Relaxed structures: P-3m1 SnS2(0001) on P21/c Bi2O3(11-1)

6 cells of SnS2(0001) on 1 of Bi2O3(11-1), with [11-20] along [101]; the film is strained by +4.6% and −0.4% in the plane and −1.6% along its normal. The learned potential PET-MAD placed the film on the substrate, for up to three pairs of terminations. DFT then relaxed up to 6 Å on each side of the interface, with the rest of the substrate held and the rest of the film rigid, and the same atoms of each slab alone.

The interface (40 Bi, 60 O, 48 S and 24 Sn atoms), relaxed in r2SCAN+rVV10:
172
Lattice="7.495 0 0 2.348 9.6882 0 0 0 57.6" pbc="T T F"
Bi 0.905 1.669 6.938
O 6.527 2.749 6.873
Bi 5.161 0.439 7.019
O 4.873 5.377 7.197
O 9.75 9.609 7.459
O 3.082 1.116 7.638
Bi 2.728 4.806 7.553
O 6.998 8.149 7.578
Bi 4.795 7.592 8.091
O 8.002 5.158 8.238
Bi 6.093 4.132 8.405
O 2.824 6.531 8.688
O 5.373 1.019 9.076
O 0.917 1.921 9.112
O 3.396 3.735 9.254
Bi 8.015 7.04 9.294
O 5.865 6.51 9.592
Bi 3.162 1.479 9.713
Bi 7.298 0.209 9.91
O 4.522 9.041 9.966
O 8.627 5.824 11.243
Bi 3.374 4.88 11.274
Bi 7.568 3.623 11.43
O 7.237 8.405 11.581
O 7.089 1.446 11.769
Bi 5.028 7.827 11.819
O 2.318 3.143 11.856
O 5.35 4.068 12.085
O 2.776 8.272 12.513
Bi 4.73 0.959 12.662
Bi 8.364 7.198 12.926
O 5.17 9.573 13.076
O 7.744 4.089 13.503
O 3.281 5.014 13.733
Bi 0.57 0.33 13.77
O 6.005 6.711 13.82
O 8.202 9.431 14.019
Bi 5.492 4.559 14.181
Bi 2.156 3.296 14.336
O 4.515 2.284 14.444
O 3.431 8.86 15.619
Bi 5.79 7.848 15.726
Bi 2.455 6.585 15.882
O 7.239 1.713 16.044
O 1.942 4.433 16.243
Bi 5.028 1.125 16.293
O 4.665 6.129 16.33
O 7.698 7.055 16.559
O 2.776 1.57 16.987
Bi 7.078 3.945 17.137
Bi 0.869 0.497 17.4
O 5.17 2.872 17.55
O 2.597 7.076 17.977
Bi 2.918 3.317 18.243
O 5.629 8.001 18.207
O 6.005 0.01 18.293
O 0.707 2.729 18.493
Bi 7.84 7.546 18.654
Bi 4.504 6.282 18.81
O 6.863 5.271 18.918
O 3.431 2.159 20.093
Bi 5.79 1.147 20.2
Bi 4.803 9.572 20.356
O 2.092 4.7 20.518
O 4.29 7.419 20.717
Bi 7.376 4.112 20.767
O 7.014 9.116 20.804
O 0.203 0.353 21.033
O 5.124 4.557 21.461
Bi 1.931 6.932 21.61
Bi 3.216 3.484 21.874
O 7.518 5.859 22.024
O 2.597 0.374 22.451
O 5.629 1.3 22.681
Bi 5.266 6.304 22.717
O 0.818 2.993 22.771
O 3.057 5.721 22.958
Bi 0.373 0.824 23.109
O 9.176 8.297 23.304
Bi 6.917 9.246 23.261
Bi 8.182 4.251 24.602
O 5.768 5.134 24.593
Bi 4.833 2.955 24.789
O 4.43 7.652 24.975
O 4.549 0.722 25.261
Bi 2.287 7.107 25.261
O 7.048 2.542 25.402
O 2.571 3.387 25.411
O 7.441 7.636 25.843
Bi 1.836 0.318 26.132
O 2.299 8.968 26.349
Bi 5.519 6.529 26.443
O 4.864 3.283 26.867
O 3.323 5.955 26.94
O 8.076 4.56 27.013
Bi 7.536 9.348 26.986
O 5.404 8.782 27.363
Bi 2.806 3.98 27.472
Bi 7.046 2.847 27.594
O 1.389 1.711 27.672
S 2.948 0.72 30.328
S 3.236 7.14 30.321
S 7.003 7.136 30.322
S 6.68 0.68 30.356
S 1.183 3.927 30.387
S 4.961 3.925 30.36
Sn 5.177 8.237 31.723
Sn 4.846 1.744 31.805
Sn 1.121 1.755 31.797
Sn 3.154 5.018 31.814
Sn 6.881 5 31.827
Sn 8.927 8.215 31.783
S 3.037 2.849 33.235
S 6.776 2.819 33.234
S 5.072 6.1 33.226
S 8.819 6.081 33.243
S 3.375 9.29 33.21
S 7.097 9.273 33.22
S 2.925 0.681 36.211
S 6.673 0.681 36.211
S 1.21 3.911 36.211
S 4.957 3.911 36.211
S 3.241 7.14 36.211
S 6.989 7.14 36.211
Sn 1.111 1.76 37.649
Sn 4.859 1.76 37.649
Sn 3.143 4.989 37.649
Sn 6.89 4.989 37.649
Sn 5.175 8.219 37.649
Sn 8.922 8.219 37.649
S 3.045 2.839 39.087
S 6.793 2.839 39.087
S 5.077 6.069 39.087
S 8.824 6.069 39.087
S 3.361 9.298 39.087
S 7.109 9.298 39.087
S 2.925 0.681 42.047
S 6.673 0.681 42.047
S 1.21 3.911 42.047
S 4.957 3.911 42.047
S 3.241 7.14 42.047
S 6.989 7.14 42.047
Sn 1.111 1.76 43.485
Sn 4.859 1.76 43.485
Sn 3.143 4.989 43.485
Sn 6.89 4.989 43.485
Sn 5.175 8.219 43.485
Sn 8.922 8.219 43.485
S 3.045 2.839 44.923
S 6.793 2.839 44.923
S 5.077 6.069 44.923
S 8.824 6.069 44.923
S 3.361 9.298 44.923
S 7.109 9.298 44.923
S 2.917 0.695 47.883
S 6.664 0.695 47.883
S 1.201 3.924 47.883
S 4.949 3.924 47.883
S 3.233 7.153 47.883
S 6.98 7.153 47.883
Sn 1.104 1.774 49.321
Sn 4.852 1.774 49.321
Sn 3.136 5.004 49.321
Sn 6.884 5.004 49.321
Sn 5.168 8.233 49.321
Sn 8.915 8.233 49.321
S 3.038 2.853 50.759
S 6.786 2.853 50.759
S 5.07 6.083 50.759
S 8.818 6.083 50.759
S 3.354 9.312 50.759
S 7.102 9.312 50.759

The strained slab of P-3m1 SnS2(0001) alone (48 S and 24 Sn atoms), relaxed in r2SCAN+rVV10:
72
Lattice="7.495 0 0 2.348 9.6882 0 0 0 33.6" pbc="T T F"
S 2.928 0.66 6.609
S 6.673 0.659 6.607
S 1.209 3.89 6.608
S 4.958 3.89 6.608
S 3.242 7.118 6.608
S 6.989 7.119 6.608
Sn 1.113 1.741 8.044
Sn 4.862 1.742 8.045
Sn 3.145 4.97 8.045
Sn 6.893 4.971 8.044
Sn 5.177 8.201 8.045
Sn 8.924 8.2 8.044
S 3.047 2.819 9.484
S 6.794 2.82 9.483
S 5.077 6.048 9.484
S 8.825 6.049 9.483
S 3.361 9.279 9.483
S 7.11 9.279 9.483
S 2.918 0.671 12.445
S 6.666 0.671 12.445
S 1.203 3.901 12.445
S 4.95 3.901 12.445
S 3.234 7.13 12.445
S 6.982 7.13 12.445
Sn 1.104 1.75 13.883
Sn 4.852 1.75 13.883
Sn 3.136 4.979 13.883
Sn 6.883 4.979 13.883
Sn 5.168 8.209 13.883
Sn 8.915 8.209 13.883
S 3.038 2.829 15.321
S 6.786 2.829 15.321
S 5.07 6.059 15.321
S 8.818 6.059 15.321
S 3.354 9.288 15.321
S 7.102 9.288 15.321
S 2.918 0.671 18.281
S 6.666 0.671 18.281
S 1.203 3.901 18.281
S 4.95 3.901 18.281
S 3.234 7.13 18.281
S 6.982 7.13 18.281
Sn 1.104 1.75 19.719
Sn 4.852 1.75 19.719
Sn 3.136 4.979 19.719
Sn 6.883 4.979 19.719
Sn 5.168 8.209 19.719
Sn 8.915 8.209 19.719
S 3.038 2.829 21.157
S 6.786 2.829 21.157
S 5.07 6.059 21.157
S 8.818 6.059 21.157
S 3.354 9.288 21.157
S 7.102 9.288 21.157
S 2.91 0.684 24.117
S 6.657 0.684 24.117
S 1.194 3.914 24.117
S 4.942 3.914 24.117
S 3.226 7.143 24.117
S 6.973 7.143 24.117
Sn 1.097 1.764 25.555
Sn 4.845 1.764 25.555
Sn 3.129 4.993 25.555
Sn 6.877 4.993 25.555
Sn 5.161 8.223 25.555
Sn 8.909 8.223 25.555
S 3.031 2.843 26.993
S 6.779 2.843 26.993
S 5.063 6.073 26.993
S 8.811 6.073 26.993
S 3.348 9.302 26.993
S 7.095 9.302 26.993
